Relaxed surfaces of V12O19 (P-1)

Miller indices refer to the conventional cell with roughly a = 5.0 Å, b = 5.5 Å, c = 12.4 Å, alpha = 92.4°, beta = 85.4°, gamma = 90.0°. A slab's termination, or an adsorbate's site, needn't be the most stable one. Unless it was free, the lattice is the bulk crystal's, which may come from another functional.

A (001) slab (38 O and 24 V atoms, net moment 2.3 μB), relaxed in r2SCAN with the first 20 atoms held:
62
Lattice="7.3832 0 0 0.6215 7.2665 0 0 0 26.2113" pbc="T T F"
O 1.916 1.799 11.944
O 4.559 2.899 11.934
O 5.918 5.432 11.944
O 1.178 6.532 11.934
V 6.428 3.613 12.346
V 3.047 7.246 12.346
V 2.72 3.601 12.372
V 6.722 7.235 12.372
O 6.654 1.689 13.043
O 3.273 5.323 13.043
O 4.197 0.333 13.094
O 0.816 3.966 13.094
V 1.025 2.053 13.817
V 4.731 2.069 13.781
V 1.35 5.702 13.781
V 5.027 5.686 13.817
O 1.552 0.242 14.213
O 2.91 2.754 14.217
O 5.554 3.875 14.213
O 6.913 6.388 14.217
O 7.111 0.027 6.809
V 6.611 0.29 8.277
O 1.306 3.407 8.345
O 2.765 5.826 8.334
O 5.342 7.041 8.339
O 6.083 2.133 8.403
V 2.964 0.234 8.739
V 6.939 3.839 8.767
V 3.081 4.065 8.8
O 0.947 0.717 9.311
O 3.377 2.089 9.35
O 4.984 4.337 9.334
O 7.38 5.749 9.305
V 1.449 2.408 10.094
V 5.175 2.381 10.109
V 1.762 6.093 10.087
V 5.505 6.13 10.101
O 7.03 3.082 10.59
O 2.249 4.216 10.589
O 3.648 6.725 10.574
O 5.577 0.599 10.675
O 5.282 1.551 15.485
O 0.482 2.64 15.581
O 1.849 5.188 15.558
O 4.481 6.304 15.565
V 2.373 3.314 16.02
V 6.343 7.028 16.029
V 6.037 3.321 16.121
V 2.689 7.05 16.1
O 0.13 0.081 16.849
O 2.577 1.485 16.847
O 6.533 5.109 16.809
O 4.147 3.682 16.894
V 1.049 5.371 17.329
V 0.595 1.91 17.407
V 4.583 5.549 17.369
O 4.796 0.029 17.724
O 6.172 2.408 17.808
O 1.354 3.646 17.801
O 2.828 6.047 17.781
V 4.316 1.854 17.869
O 3.785 2.082 19.333

A (001) slab (19 O and 12 V atoms, net moment 1.4 μB), relaxed in r2SCAN with the first 12 atoms held:
31
Lattice="4.9629 0 0 0.0667 5.4051 0 0 0 25.3871" pbc="T T F"
O 2.474 1.892 10.582
O 3.421 4.514 10.562
O 4.951 2.628 11.944
O 0.983 5.312 11.934
V 1.667 1.762 12.346
V 4.179 4.444 12.372
O 3.229 0.617 13.043
O 2.615 3.299 13.094
V 4.158 2.149 13.817
V 1.708 4.873 13.781
O 0.88 1.301 14.213
O 4.929 4.007 14.217
O 4.879 5.244 6.889
O 3.429 3.325 8.299
V 4.293 5.05 8.328
O 2.628 0.558 8.399
V 1.889 2.346 8.726
O 0.205 1.191 9.302
O 0.803 3.94 9.295
V 1.741 0.049 10.121
V 4.212 2.789 10.081
O 3.325 2.16 15.571
O 2.41 4.884 15.572
V 4.136 3.997 16.014
V 1.57 1.327 16.112
O 0.643 2.868 16.816
O 0.012 0.154 16.868
V 3.939 1.736 17.373
V 1.741 4.451 17.358
O 2.357 0.794 17.838
O 3.23 3.492 17.824

A (011) slab (57 O and 36 V atoms, net moment 2.5 μB), relaxed in r2SCAN with the first 39 atoms held:
93
Lattice="4.9629 0 0 -0.7172 13.5133 0 0 0 28.8539" pbc="T T F"
V 0.934 6.563 11.839
O 2.704 12.952 11.805
O 2.511 1.879 11.94
O 1.898 10.153 12.04
O 2.631 7.385 12.253
V 1.703 0.274 12.405
O 1.667 4.556 12.409
V 3.462 11.356 12.662
O 0.206 1.353 13.049
V 3.326 5.474 12.955
O 4.212 9.544 13.219
O 0.266 12.173 13.189
V 1.86 2.821 13.531
O -0.031 6.831 13.466
V 0.991 10.358 13.745
O 3.526 3.613 14.076
V 3.43 7.988 14.098
O 2.541 0.831 14.215
O 2.579 11.577 14.362
O 2.534 6.258 14.489
V 4.219 1.643 14.661
O 1.713 8.811 14.661
V 1.017 12.758 14.996
V 1.014 6.971 15.205
O 0.839 2.804 15.285
O 0.055 0.03 15.539
O 0.23 10.914 15.545
O 0.119 5.468 15.589
V 4.288 4.047 15.931
O 4.381 8.131 15.879
V 3.507 11.685 16.075
O 3.488 2.176 16.466
V 1 9.301 16.499
O 2.578 4.617 16.601
O 1.964 12.891 16.701
O 2.698 10.122 16.914
V 1.77 3.012 17.065
O 1.734 7.294 17.07
V 4.246 0.581 17.322
O 1.528 11.215 6.561
O 1.916 7.862 7.404
V 0.707 11.144 7.919
O 0.709 1.678 8.159
V 3.353 8.389 8.177
O -0.482 12.43 8.234
O -0.025 9.495 8.423
O 4.212 6.778 8.516
O 0.011 4.238 8.801
V 1.49 0.326 8.925
V 4.224 2.532 8.943
V 0.887 7.605 9.021
O 1.776 11.471 9.365
O 3.299 0.782 9.456
O 2.629 3.656 9.535
V 3.51 5.318 9.563
O 2.456 8.79 9.725
O 1.721 6.102 10.007
V 3.432 12.425 9.968
V 0.878 9.964 10.342
V 1.077 4.239 10.413
O 0.753 0.03 10.683
O 0.059 2.651 10.698
O 0.17 8.145 10.834
O 4.196 10.816 10.829
O 4.358 5.347 11.231
V 4.189 1.225 11.349
V 3.452 8.973 11.455
V 3.361 8.317 17.603
O 0.194 4.125 17.832
O 1.026 1.371 17.883
O -0.638 12.276 17.888
V 1.978 5.655 18.028
O 0.054 9.391 18.22
V 1.028 13.082 18.43
O 3.718 6.618 18.597
V 3.553 10.659 18.821
O 2.501 3.525 18.946
O 3.285 0.847 19.047
O 2.024 11.715 19.296
O 2.504 9.082 19.411
V 4.238 3.858 19.459
V 1.62 1.909 19.686
O 1.234 5.949 19.71
V 0.809 9.361 19.937
V -0.327 6.51 20.106
O 0.923 0.094 20.338
O -0.016 2.501 20.508
O -0.163 10.802 20.504
V 4.119 0.7 20.73
O 3.939 5.145 20.84
O 0.037 8.034 20.91
V 1.271 12.129 20.934
O 2.543 13.073 21.841
